Relaxed structures from a DFT study of gaseous MgH(OH); name: hydrido(hydroxo)magnesium

They can include metastable forms and fragments. An ion may have rearranged or come apart. Learned potentials proposed many of the starting structures.

The neutral form of MgH(OH) (2 H, 1 Mg and 1 O atoms, singlet), relaxed in ωB97X-D3(BJ):
4
pbc="F F F"
Mg -0.211 0.184 -0.639
H -0.718 0.632 -2.187
O 0.316 -0.284 0.98
H 0.612 -0.532 1.846

The cation of MgH(OH) (2 H, 1 Mg and 1 O atoms, charge +1, doublet), relaxed in ωB97X-D3(BJ):
4
pbc="F F F"
Mg -0.955 1.201 -0.996
H 0.785 -0.767 -0.206
O 0.118 -0.148 0.123
H 0.052 -0.285 1.079

The anion of MgH(OH) (2 H, 1 Mg and 1 O atoms, charge -1, doublet), relaxed in ωB97X-D3(BJ):
4
pbc="F F F"
Mg -0.441 -0.689 -0.008
H -1.461 -0.918 1.429
O 0.69 0.778 -0.31
H 1.211 0.83 -1.111
